Relaxed structures from a DFT study of a Si dangling bond (backed by two Si and one Ge) near the interface of HfO2/SiO2 on Si0.5Ge0.5(001) strained to Si

They can include metastable forms and reference structures, such as a clean host or a free molecule. Learned potentials proposed many of the starting structures, and made any amorphous part.

A reaction's end (Ge40H5Hf33O130Si82, net moment 1 μB), relaxed in r2SCAN:
290
Lattice="10.8885 0 0 0 10.8885 0 1.0953 -0.3708 38.3968" pbc="T T T"
O 8.308 8.145 0.042
Si 9.46 9.29 0.127
Si 4.033 3.879 0.151
Si 1.969 7.072 0.231
Si 4.034 9.457 0.219
Si 1.593 1.758 0.259
Si 7.211 6.986 0.334
Si 7.484 1.827 0.417
Si 9.117 3.637 0.426
Si 0.201 8.126 1.427
Si 2.83 0.112 1.485
Si 5.645 2.769 1.532
Ge 5.6 8.244 1.521
Si 8.477 0.063 1.559
Si 3.026 5.508 1.567
Ge 0.071 2.816 1.666
Si 8.306 5.43 1.67
Si 4.251 1.401 2.9
Si 9.759 6.811 2.926
Ge 1.538 9.536 2.875
Ge 7.014 9.622 2.932
Ge 1.55 4.217 2.968
Ge 4.315 6.86 3.02
Ge 9.749 1.339 3.099
Ge 6.927 4.109 3.055
Si 5.582 0.045 4.333
Si 2.914 2.766 4.295
Si 2.92 8.244 4.346
Si 8.383 8.191 4.285
Ge 0.255 -0.029 4.442
Si 8.355 2.755 4.409
Si 0.169 5.512 4.398
Ge 5.633 5.505 4.488
Ge 1.613 1.432 5.794
Ge 6.975 1.379 5.75
Ge 4.186 4.112 5.791
Si 9.72 4.119 5.78
Ge 1.568 6.868 5.75
Ge 7.065 6.898 5.815
Ge 9.672 9.525 5.781
Si 4.27 9.573 5.764
Si 2.953 0.044 7.182
Si 8.35 0.047 7.161
Ge 5.615 2.761 7.175
Si 11.057 2.756 7.175
Si 2.899 5.526 7.186
Si 8.395 5.474 7.186
Si 5.614 8.221 7.18
Ge 11.072 8.187 7.204
Ge 4.268 1.406 8.623
Si 9.694 1.389 8.554
Ge 1.554 4.137 8.562
Ge 6.998 4.14 8.59
Si 4.274 6.842 8.573
Ge 9.698 6.83 8.638
Ge 1.569 9.586 8.591
Ge 7.02 9.567 8.574
Si 11.003 0.012 9.948
Ge 5.678 0.052 10.026
Si 8.345 2.728 9.958
Si 2.947 2.835 9.982
Si 5.598 5.482 9.983
Ge 11.083 5.465 10.048
Si 2.949 8.204 9.966
Si 8.356 8.225 10.022
Ge 1.544 1.4 11.221
Si 4.302 4.145 11.436
Ge 9.622 4.1 11.398
Ge 6.972 6.839 11.384
Ge 1.594 6.884 11.414
Ge 4.3 9.55 11.403
Si 9.689 9.569 11.427
Ge 7.039 1.422 11.486
Si 2.919 0.119 12.634
Ge 11.05 2.674 12.69
Si 2.978 5.54 12.807
Si 8.3 5.494 12.811
Si 11.057 8.218 12.789
Si 8.348 -0.016 12.894
Si 5.628 2.777 12.868
Ge 5.663 8.212 12.913
Ge 1.56 4.101 14.001
Ge 1.613 9.639 14.027
Si 4.255 1.336 14.141
Ge 9.754 1.318 14.239
Si 9.701 6.844 14.151
Ge 6.97 4.147 14.313
Ge 4.206 6.9 14.371
Ge 7.061 9.558 14.467
Si 10.909 5.248 15.337
Si 2.648 2.537 15.358
Si 5.05 10.438 15.449
Si 0.548 0.222 15.506
Si 8.714 3.002 15.484
Si 3.262 8.813 15.512
Si 5.846 5.802 15.648
Si 8.272 7.858 15.756
O 1.571 1.431 15.905
O 9.826 4.135 15.939
O 7.055 6.818 16.066
H 0.771 5.898 16.432
O 3.103 3.33 16.704
O 8.199 2.225 16.824
O 11.215 10.308 16.922
O 2.502 8.712 16.992
O 5.13 5.466 17.071
O 8.961 8.09 17.237
Si 1.305 9.401 17.869
O 6.507 3.587 18.188
Si 7.891 2.756 18.321
Si 2.621 3.387 18.251
O 10.074 5.933 18.312
O 1.102 3.996 18.367
Si 5.335 4.664 18.448
Si 9.821 7.522 18.503
O 11.254 8.271 18.542
O 9.262 3.502 18.803
O 2.705 1.903 18.862
O 3.849 4.214 18.947
Si 10.544 4.514 18.96
O 1.993 10.274 19.043
O 7.481 1.557 19.294
H 5.123 8.481 19.442
O 5.961 5.577 19.63
H 5.094 7.761 19.671
Si 2.104 0.789 19.852
O 9.028 7.771 19.927
O 0.608 1.324 20.218
O 6.71 10.138 20.304
O 10.768 4.752 20.532
Si 7.571 0.606 20.583
O 9.166 0.309 20.757
Si 6.412 5.195 21.143
O 2.977 0.62 21.194
Si 10.43 1.075 21.381
O 7.862 4.547 21.398
Si 9.215 8.019 21.526
Hf 6.012 8.825 21.584
O 5.311 4.16 21.767
O 6.395 6.675 21.832
O 10.386 8.978 21.9
O 7.115 1.272 21.972
O 3.301 5.788 21.983
Hf 9.755 4.499 22.146
O 10.07 2.453 22.231
O 4.183 8.265 22.272
O 7.866 8.592 22.34
O 9.34 6.608 22.378
O 2.865 3.173 22.491
Si 3.915 4.385 22.519
O 1.581 7.719 22.465
O 11.077 0.308 22.655
Si 3.039 7.203 22.709
O 5.426 10.307 22.875
Hf 3.172 1.059 23.116
Hf 0.716 9.257 23.439
O 11.325 4.853 23.463
Hf 7.604 6.665 23.647
O 2.602 9.984 23.607
Hf 6.6 0.877 23.847
O 4.926 1.988 23.898
O 1.614 1.84 24.061
O 6.5 5.032 24.136
O 3.866 4.621 24.175
Hf 10.461 1.563 24.284
O 8.437 2.005 24.329
O 8.889 4.892 24.26
O 3.364 7.214 24.38
O 5.91 7.631 24.379
Hf 4.475 9.209 24.422
Hf 1.869 3.854 24.497
O 11.489 7.849 24.974
O 10.659 10.619 25.048
Hf 10.455 6.056 25.056
O 8.756 7.476 25.101
O 6.246 10.169 25.199
Hf 7.533 3.63 25.328
Hf 5.069 5.942 25.309
O 3.741 0.368 25.366
O 11.021 3.103 25.577
O 1.403 5.503 25.793
O 6.604 1.694 25.859
Hf 4.567 2.223 26.038
O 2.742 3.035 26.221
O 5.617 4.033 26.248
Hf 2.184 7.341 26.326
O 3.74 8.799 26.332
O 6.729 6.289 26.646
O 3.787 6.046 26.831
O 8.626 9.79 26.837
O 9.809 6.015 26.927
Hf 6.841 -0.224 27.066
Hf 8.322 7.607 27.099
Hf 10.546 10.438 27.104
O 1.478 0.796 27.159
O 8.023 3.776 27.222
O 1.305 9.14 27.182
Hf 3.045 10.495 27.209
O 9.949 1.472 27.343
Hf 0.965 2.736 27.475
O 4.717 0.907 27.665
O 6.517 8.837 27.869
Hf 6.537 4.933 28.212
O 9.998 7.966 28.335
O 1.973 6.927 28.39
O 7.291 1.151 28.502
O 10.414 3.933 28.518
O 2.265 3.814 28.637
Hf 8.902 2.512 28.69
O 4.931 3.685 28.769
Hf 3.405 5.494 28.811
O 8.048 6.192 28.869
Hf 9.979 5.874 29.068
O 5.252 6.407 29.166
O 2.797 9.743 29.175
O 10.645 10.355 29.188
Hf 0.86 8.532 29.292
Hf 5.624 1.896 29.519
O 0.952 1.887 29.66
O 7.325 3.486 29.718
Hf 5.792 8.348 29.701
O 5.435 10.505 29.975
O 3.754 1.526 30.21
O 11.092 6.958 30.43
Hf 2.384 2.989 30.515
O 9.304 1.899 30.586
O 2.934 5.133 30.698
O 7.408 8.226 30.68
Hf 3.629 10.381 30.829
Hf 10.925 0.51 30.898
O 9.562 4.686 31.05
O 4.425 8.488 31.198
O 0.947 9.382 31.2
O 5.875 2.526 31.553
Hf 7.954 3.262 31.708
O 1.972 0.878 31.915
O 1.08 3.709 31.963
Si 7.735 8.423 32.25
Si 10.601 4.523 32.267
O 3.525 3.399 32.387
O 7.1 4.946 32.39
O 9.196 7.862 32.517
Hf 11.188 7.889 32.455
O 9.906 0.111 32.589
O 2.416 7.232 32.573
O 7.486 9.97 32.624
Si 4.856 2.622 32.829
Hf 2.536 5.204 32.773
O 7.83 1.724 32.94
O 11.257 5.833 32.935
O 3.238 9.858 33.009
O 6.524 7.609 33.065
Si 8.432 0.264 33.233
O 4.287 1.138 33.202
Si 2.774 0.495 33.302
O 4.748 5.963 33.253
Hf 4.08 7.971 33.268
O 9.783 3.599 33.364
Si 6.398 5.957 33.403
O 5.461 3.342 34.163
O 11.217 8.74 34.248
O 1.947 0.796 34.62
O 2.461 5.217 34.735
O 7.207 5.86 34.818
O 8.285 0.085 34.857
Si 10.002 3.451 35.026
O 3.441 7.634 35.127
O 11.526 2.897 35.374
O 8.803 2.532 35.562
O 3.505 2.562 35.641
O 9.668 4.935 35.559
O 9.281 7.487 35.56
Si 1.976 1.972 35.746
Si 5.132 2.819 35.69
Si 10.779 8.158 35.681
O 6.212 1.586 35.822
Si 8.514 6.074 35.772
Si 2.466 6.472 35.752
Si 7.825 1.262 35.862
O 11.847 6.999 36.043
O 5.465 3.814 36.943
O 10.837 9.236 36.929
O 1.886 1.272 37.205
O 2.891 5.903 37.218
O 7.911 5.977 37.278
O 8.157 0.802 37.366
H 5.736 9.636 37.374
H 10.688 3.683 37.49
O 4.008 7.968 38.198
O 3.94 2.397 38.393

A reaction's end (Ge40H5Hf33O130Si82, net moment 1 μB), relaxed in r2SCAN:
290
Lattice="10.8885 0 0 0 10.8885 0 1.0953 -0.3708 38.3968" pbc="T T T"
O 8.314 8.135 0.036
Si 4.036 3.871 0.147
Si 9.463 9.282 0.124
Si 1.972 7.063 0.225
Si 4.038 9.447 0.213
Si 1.596 1.75 0.253
Si 7.215 6.978 0.33
Si 7.487 1.818 0.41
Si 9.121 3.627 0.42
Si 0.205 8.117 1.422
Si 2.834 0.101 1.479
Si 5.649 2.76 1.526
Ge 5.605 8.235 1.516
Si 8.479 0.054 1.554
Si 3.028 5.498 1.562
Ge 0.075 2.807 1.66
Si 8.31 5.421 1.664
Si 4.256 1.39 2.893
Si 9.765 6.8 2.921
Ge 1.543 9.524 2.87
Ge 7.019 9.612 2.928
Ge 6.932 4.098 3.049
Ge 1.555 4.206 2.964
Ge 4.32 6.85 3.013
Ge 9.754 1.328 3.092
Si 5.587 0.035 4.329
Si 2.919 2.754 4.289
Si 2.925 8.232 4.342
Si 8.388 8.179 4.279
Ge 0.26 -0.04 4.436
Si 8.361 2.743 4.403
Si 0.173 5.501 4.394
Ge 5.637 5.494 4.48
Ge 6.984 1.366 5.746
Ge 1.577 6.852 5.747
Ge 1.619 1.418 5.788
Ge 4.195 4.099 5.783
Si 9.725 4.107 5.774
Ge 7.069 6.884 5.808
Ge 9.68 9.511 5.774
Si 4.274 9.563 5.758
Si 2.96 0.033 7.18
Si 8.358 0.031 7.159
Si 11.063 2.742 7.169
Ge 5.625 2.75 7.17
Si 2.907 5.505 7.185
Si 8.399 5.46 7.18
Si 5.617 8.207 7.17
Ge 11.082 8.175 7.198
Si 9.705 1.375 8.549
Ge 4.278 1.399 8.618
Ge 1.562 4.112 8.562
Ge 7.004 4.127 8.589
Si 4.279 6.828 8.566
Ge 9.706 6.816 8.625
Ge 7.021 9.549 8.564
Ge 1.578 9.573 8.587
Ge 5.684 0.037 10.017
Si 11.015 0 9.95
Si 8.353 2.71 9.954
Si 2.955 2.814 9.995
Si 5.605 5.474 9.982
Ge 11.092 5.452 10.035
Si 2.955 8.187 9.963
Si 8.364 8.208 10.008
Ge 1.567 1.361 11.242
Si 4.304 4.149 11.439
Ge 9.641 4.08 11.384
Ge 6.988 6.824 11.378
Ge 1.587 6.876 11.407
Ge 4.311 9.532 11.394
Si 9.689 9.557 11.411
Ge 7.046 1.402 11.477
Si 2.912 0.042 12.683
Ge 11.073 2.663 12.687
Si 5.626 2.756 12.848
Si 8.318 5.474 12.801
Si 2.974 5.551 12.818
Si 11.06 8.218 12.787
Si 8.36 -0.035 12.892
Ge 5.693 8.205 12.895
Ge 1.564 4.098 14.011
Si 4.247 1.329 14.127
Si 9.703 6.837 14.14
Ge 1.671 9.509 14.089
Ge 9.803 1.277 14.221
Ge 6.988 4.108 14.278
Ge 4.208 6.955 14.351
Ge 7.056 9.556 14.465
Si 10.906 5.244 15.336
Si 2.653 2.522 15.352
Si 0.596 0.159 15.525
Si 8.739 2.969 15.482
Si 5.156 10.577 15.547
Si 5.851 5.773 15.609
Si 8.265 7.84 15.744
O 1.602 1.389 15.897
O 9.829 4.119 15.934
O 7.076 6.763 16.034
Si 3.786 8.666 16.1
H 0.76 5.892 16.438
O 3.098 3.312 16.702
O 8.197 2.217 16.822
H 5.557 0.295 16.851
O 5.143 5.394 17.02
O 2.419 8.767 17.023
O 11.162 10.344 16.968
H 4.745 8.089 17.097
O 8.934 8.071 17.235
Si 1.243 9.428 17.915
Si 2.622 3.389 18.248
O 6.52 3.582 18.224
Si 7.895 2.738 18.326
O 10.054 5.923 18.32
O 1.103 4.001 18.363
Si 5.341 4.665 18.437
Si 9.785 7.51 18.51
O 11.204 8.28 18.569
O 9.271 3.475 18.808
O 2.697 1.907 18.869
O 3.854 4.216 18.936
Si 10.542 4.505 18.959
O 1.931 10.291 19.095
O 7.475 1.523 19.279
O 5.953 5.606 19.606
Si 2.081 0.815 19.872
O 8.992 7.757 19.936
O 0.595 1.374 20.239
O 6.697 10.101 20.298
O 10.769 4.744 20.532
Si 7.562 0.575 20.571
O 9.162 0.299 20.748
Si 6.409 5.219 21.116
O 2.964 0.64 21.206
Si 10.408 1.083 21.384
O 7.857 4.564 21.378
Si 9.213 8.022 21.528
Hf 6.022 8.831 21.625
O 5.309 4.186 21.753
O 6.407 6.692 21.821
O 10.39 8.98 21.879
O 7.107 1.239 21.964
O 3.28 5.79 21.976
Hf 9.744 4.502 22.138
O 10.039 2.455 22.239
O 4.169 8.265 22.197
O 9.343 6.612 22.384
O 7.88 8.603 22.369
O 2.872 3.179 22.495
Si 3.915 4.399 22.511
O 1.571 7.726 22.459
O 11.055 0.312 22.656
Si 3.035 7.217 22.681
O 5.417 10.309 22.89
Hf 3.171 1.07 23.122
Hf 0.709 9.263 23.428
O 11.316 4.852 23.457
Hf 7.606 6.669 23.644
O 2.601 9.986 23.601
Hf 6.6 0.88 23.852
O 4.93 1.996 23.903
O 1.604 1.847 24.052
O 6.493 5.042 24.13
O 3.864 4.638 24.167
Hf 10.452 1.57 24.284
O 8.426 2.009 24.329
O 8.883 4.895 24.259
O 5.903 7.648 24.35
O 3.367 7.24 24.357
Hf 4.459 9.224 24.433
Hf 1.867 3.862 24.486
Hf 10.452 6.062 25.047
O 11.483 7.858 24.967
O 10.655 10.626 25.047
O 8.753 7.482 25.099
O 6.239 10.178 25.206
Hf 7.525 3.638 25.324
Hf 5.064 5.958 25.296
O 3.735 0.372 25.365
O 11.018 3.111 25.573
O 1.402 5.512 25.78
O 6.601 1.7 25.866
Hf 4.567 2.231 26.042
O 2.739 3.041 26.21
O 5.611 4.044 26.241
Hf 2.178 7.349 26.318
O 3.737 8.805 26.338
O 6.724 6.3 26.634
O 3.782 6.057 26.818
O 8.622 9.796 26.835
O 9.811 6.023 26.921
Hf 6.837 -0.219 27.071
Hf 8.32 7.614 27.095
Hf 10.542 10.445 27.1
O 1.475 0.803 27.156
O 8.02 3.784 27.216
O 1.301 9.147 27.178
Hf 3.04 10.502 27.213
O 9.945 1.48 27.338
Hf 0.961 2.743 27.467
O 4.713 0.911 27.664
O 6.516 8.839 27.867
Hf 6.532 4.94 28.201
O 9.994 7.973 28.332
O 1.966 6.932 28.381
O 7.29 1.157 28.504
O 10.412 3.939 28.513
O 2.264 3.819 28.628
Hf 8.899 2.52 28.686
O 4.929 3.686 28.757
Hf 3.398 5.501 28.8
O 8.044 6.198 28.859
Hf 9.976 5.88 29.062
O 5.247 6.41 29.157
O 2.791 9.748 29.175
O 10.642 10.361 29.184
Hf 0.855 8.538 29.288
Hf 5.623 1.904 29.516
O 0.95 1.893 29.655
O 7.322 3.495 29.713
Hf 5.79 8.349 29.698
O 5.434 10.506 29.969
O 3.753 1.53 30.206
O 11.091 6.962 30.424
Hf 2.383 2.994 30.507
O 9.303 1.907 30.581
O 2.933 5.138 30.688
O 7.405 8.223 30.677
Hf 3.63 10.385 30.827
Hf 10.924 0.516 30.894
O 9.559 4.692 31.045
O 4.424 8.49 31.194
O 0.941 9.386 31.197
O 5.873 2.532 31.548
Hf 7.952 3.268 31.703
O 1.97 0.881 31.909
O 1.079 3.714 31.955
Si 7.733 8.426 32.246
Si 10.599 4.526 32.261
O 3.523 3.404 32.379
O 7.099 4.952 32.385
O 9.194 7.866 32.514
Hf 11.186 7.892 32.452
O 9.903 0.116 32.583
O 2.415 7.237 32.568
O 7.483 9.975 32.613
Si 4.854 2.626 32.824
Hf 2.535 5.208 32.765
O 7.826 1.728 32.933
O 11.256 5.836 32.93
O 3.237 9.861 33.003
O 6.522 7.614 33.065
Si 8.429 0.268 33.225
O 4.285 1.141 33.194
O 4.747 5.966 33.247
Si 2.772 0.498 33.296
Hf 4.078 7.974 33.265
O 9.783 3.601 33.357
Si 6.396 5.96 33.399
O 5.459 3.344 34.159
O 11.216 8.741 34.245
O 1.946 0.796 34.614
O 2.461 5.216 34.726
O 8.281 0.084 34.848
O 7.205 5.861 34.814
Si 10.002 3.451 35.02
O 3.439 7.634 35.123
O 11.526 2.896 35.369
O 8.803 2.53 35.555
O 3.504 2.561 35.635
O 9.667 4.934 35.552
O 9.28 7.485 35.556
Si 1.975 1.972 35.742
Si 5.131 2.818 35.685
Si 2.465 6.469 35.746
Si 10.778 8.156 35.677
O 6.212 1.586 35.816
Si 8.514 6.073 35.768
Si 7.824 1.261 35.856
O 11.846 6.995 36.037
O 5.466 3.812 36.939
O 10.838 9.232 36.926
O 1.887 1.269 37.2
O 2.89 5.897 37.21
O 7.911 5.972 37.274
O 8.158 0.797 37.357
H 5.74 9.625 37.367
H 10.692 3.675 37.485
O 4.013 7.957 38.192
O 3.945 2.386 38.386

A reaction's end (Ge40H5Hf33O130Si82, net moment 1 μB), relaxed in r2SCAN:
290
Lattice="10.8885 0 0 0 10.8885 0 1.0953 -0.3708 38.3968" pbc="T T T"
O 8.309 8.144 0.041
Si 9.461 9.289 0.127
Si 4.034 3.878 0.151
Si 1.97 7.071 0.23
Si 4.035 9.456 0.218
Si 1.594 1.757 0.258
Si 7.211 6.985 0.333
Si 7.485 1.825 0.416
Si 9.117 3.635 0.425
Si 0.202 8.125 1.427
Si 2.83 0.11 1.485
Si 5.646 2.768 1.531
Ge 5.601 8.243 1.52
Si 8.477 0.062 1.559
Si 3.027 5.507 1.566
Ge 0.072 2.815 1.665
Si 8.307 5.429 1.669
Si 4.252 1.4 2.899
Si 9.76 6.809 2.926
Ge 1.538 9.534 2.875
Ge 7.015 9.621 2.931
Ge 1.551 4.216 2.967
Ge 4.316 6.859 3.019
Ge 9.75 1.337 3.098
Ge 6.927 4.108 3.054
Si 5.582 0.044 4.332
Si 2.914 2.765 4.294
Si 2.921 8.243 4.345
Si 8.383 8.19 4.284
Ge 0.256 -0.03 4.442
Si 8.356 2.754 4.408
Si 0.169 5.511 4.397
Ge 5.633 5.504 4.487
Ge 6.976 1.378 5.749
Ge 1.569 6.867 5.749
Ge 1.613 1.43 5.794
Ge 4.187 4.111 5.79
Si 9.721 4.118 5.779
Ge 7.066 6.896 5.814
Ge 9.673 9.523 5.78
Si 4.271 9.572 5.763
Si 2.954 0.042 7.181
Si 8.351 0.045 7.161
Ge 5.616 2.759 7.174
Si 11.058 2.754 7.175
Si 2.9 5.524 7.186
Si 8.395 5.473 7.185
Si 5.615 8.219 7.179
Ge 11.073 8.186 7.203
Ge 4.268 1.405 8.622
Si 9.695 1.387 8.553
Ge 1.555 4.135 8.562
Ge 6.999 4.138 8.589
Si 4.274 6.84 8.572
Ge 9.698 6.828 8.637
Ge 1.57 9.584 8.59
Ge 7.02 9.565 8.574
Si 11.004 0.01 9.947
Ge 5.679 0.051 10.025
Si 8.346 2.726 9.957
Si 2.947 2.834 9.982
Si 5.599 5.481 9.983
Ge 11.083 5.464 10.047
Si 2.95 8.203 9.965
Si 8.357 8.222 10.021
Ge 1.544 1.398 11.22
Si 4.303 4.143 11.435
Ge 9.622 4.098 11.397
Ge 6.973 6.836 11.384
Ge 1.595 6.882 11.413
Ge 4.301 9.548 11.402
Si 9.69 9.567 11.426
Ge 7.039 1.42 11.485
Si 2.919 0.116 12.632
Ge 11.05 2.672 12.688
Si 2.979 5.538 12.805
Si 8.3 5.491 12.812
Si 11.057 8.216 12.789
Si 8.349 -0.018 12.893
Si 5.629 2.775 12.867
Ge 5.664 8.211 12.912
Ge 1.561 4.099 14
Ge 1.614 9.636 14.026
Si 4.255 1.333 14.14
Ge 9.755 1.315 14.237
Si 9.701 6.842 14.15
Ge 6.97 4.144 14.315
Ge 4.207 6.898 14.369
Ge 7.062 9.556 14.466
Si 10.91 5.245 15.336
Si 2.649 2.535 15.356
Si 5.051 10.436 15.448
Si 0.549 0.22 15.506
Si 8.716 2.998 15.484
Si 3.263 8.811 15.511
Si 5.846 5.802 15.647
Si 8.273 7.856 15.755
O 1.571 1.43 15.904
O 9.827 4.132 15.938
O 7.056 6.816 16.065
H 0.772 5.895 16.431
O 3.105 3.328 16.702
O 8.206 2.219 16.825
O 11.217 10.307 16.922
O 2.504 8.711 16.992
O 5.127 5.47 17.07
O 8.962 8.088 17.236
Si 1.306 9.4 17.869
Si 2.624 3.385 18.25
O 6.514 3.593 18.175
Si 7.895 2.756 18.32
O 10.075 5.932 18.311
O 1.106 3.995 18.368
Si 5.338 4.664 18.445
Si 9.823 7.52 18.502
O 11.256 8.269 18.541
O 9.266 3.499 18.803
O 2.707 1.9 18.86
O 3.855 4.209 18.946
Si 10.547 4.513 18.96
O 1.994 10.272 19.044
O 7.474 1.565 19.298
H 5.121 8.482 19.437
O 5.963 5.574 19.629
H 5.088 7.763 19.671
Si 2.106 0.788 19.852
O 9.029 7.77 19.926
O 0.612 1.325 20.219
O 6.711 10.14 20.303
O 10.771 4.752 20.532
Si 7.572 0.608 20.583
O 9.168 0.313 20.751
Si 6.414 5.196 21.143
O 2.98 0.619 21.194
Si 10.431 1.076 21.38
O 7.863 4.548 21.398
Si 9.217 8.02 21.525
Hf 6.013 8.827 21.583
O 5.313 4.161 21.768
O 6.396 6.676 21.83
O 10.387 8.979 21.898
O 7.119 1.27 21.975
O 3.302 5.789 21.983
Hf 9.757 4.5 22.146
O 10.071 2.454 22.23
O 4.184 8.265 22.272
O 7.867 8.593 22.339
O 9.341 6.609 22.377
O 2.868 3.173 22.491
Si 3.917 4.386 22.519
O 1.582 7.72 22.465
O 11.074 0.308 22.655
Si 3.041 7.204 22.709
O 5.427 10.308 22.875
Hf 3.175 1.059 23.116
Hf 0.717 9.257 23.439
O 11.326 4.853 23.463
Hf 7.606 6.666 23.646
O 2.603 9.984 23.606
Hf 6.603 0.876 23.849
O 4.928 1.988 23.899
O 1.616 1.84 24.059
O 6.501 5.033 24.136
O 3.867 4.622 24.175
Hf 10.462 1.562 24.283
O 8.439 2.005 24.33
O 8.891 4.892 24.26
O 3.365 7.215 24.38
O 5.912 7.631 24.379
Hf 4.476 9.209 24.422
Hf 1.871 3.854 24.497
O 11.49 7.849 24.974
O 10.66 10.619 25.049
Hf 10.456 6.057 25.055
O 8.758 7.476 25.101
O 6.247 10.169 25.199
Hf 7.535 3.631 25.328
Hf 5.071 5.943 25.31
O 3.743 0.368 25.366
O 11.023 3.102 25.577
O 1.404 5.503 25.793
O 6.606 1.693 25.86
Hf 4.569 2.223 26.039
O 2.743 3.035 26.22
O 5.619 4.033 26.247
Hf 2.186 7.34 26.327
O 3.741 8.799 26.333
O 6.731 6.288 26.646
O 3.789 6.046 26.831
O 8.628 9.79 26.837
O 9.81 6.015 26.927
Hf 6.842 -0.225 27.067
Hf 8.324 7.607 27.1
Hf 10.548 10.438 27.104
O 1.48 0.796 27.159
O 8.025 3.775 27.222
O 1.307 9.139 27.182
Hf 3.047 10.494 27.21
O 9.951 1.472 27.344
Hf 0.967 2.736 27.475
O 4.719 0.906 27.665
O 6.519 8.836 27.869
Hf 6.538 4.933 28.212
O 10 7.966 28.335
O 1.975 6.926 28.391
O 7.293 1.15 28.503
O 10.416 3.932 28.518
O 2.267 3.813 28.637
Hf 8.904 2.512 28.69
O 4.933 3.683 28.768
Hf 3.406 5.493 28.811
O 8.05 6.192 28.869
Hf 9.981 5.874 29.068
O 5.254 6.405 29.166
O 2.798 9.742 29.175
O 10.647 10.355 29.188
Hf 0.861 8.532 29.292
Hf 5.626 1.896 29.52
O 0.953 1.886 29.659
O 7.327 3.485 29.718
Hf 5.794 8.347 29.702
O 5.438 10.504 29.975
O 3.756 1.525 30.209
O 11.094 6.958 30.43
Hf 2.386 2.988 30.515
O 9.306 1.899 30.586
O 2.935 5.132 30.698
O 7.41 8.225 30.68
Hf 3.631 10.381 30.829
Hf 10.927 0.51 30.898
O 9.563 4.686 31.05
O 4.428 8.487 31.198
O 0.948 9.381 31.201
O 5.877 2.525 31.553
Hf 7.956 3.262 31.708
O 1.974 0.878 31.914
O 1.082 3.708 31.963
Si 7.737 8.422 32.249
Si 10.603 4.522 32.267
O 3.527 3.398 32.386
O 7.101 4.946 32.389
O 9.198 7.861 32.517
Hf 11.19 7.888 32.456
O 9.907 0.111 32.589
O 2.418 7.231 32.573
O 7.488 9.97 32.623
Si 4.858 2.62 32.829
Hf 2.538 5.203 32.773
O 7.831 1.723 32.94
O 11.259 5.832 32.935
O 3.239 9.857 33.007
O 6.526 7.608 33.065
Si 8.434 0.264 33.232
O 4.288 1.136 33.2
Si 2.775 0.494 33.301
O 4.75 5.962 33.253
Hf 4.081 7.971 33.267
O 9.785 3.598 33.363
Si 6.399 5.956 33.402
O 5.463 3.341 34.163
O 11.219 8.739 34.248
O 1.949 0.795 34.619
O 2.463 5.216 34.735
O 7.208 5.859 34.818
O 8.286 0.083 34.856
Si 10.004 3.45 35.026
O 3.443 7.633 35.127
O 11.528 2.895 35.374
O 8.804 2.531 35.562
O 3.506 2.56 35.64
O 9.669 4.934 35.558
O 9.282 7.486 35.559
Si 1.977 1.971 35.745
Si 5.133 2.817 35.689
Si 10.781 8.157 35.68
O 6.213 1.585 35.822
Si 8.516 6.073 35.772
Si 2.468 6.471 35.752
Si 7.826 1.261 35.862
O 11.849 6.997 36.042
O 5.466 3.813 36.942
O 10.838 9.234 36.929
O 1.887 1.271 37.205
O 2.892 5.902 37.217
O 7.912 5.976 37.278
O 8.158 0.801 37.365
H 5.737 9.635 37.373
H 10.689 3.682 37.489
O 4.009 7.967 38.197
O 3.94 2.396 38.392
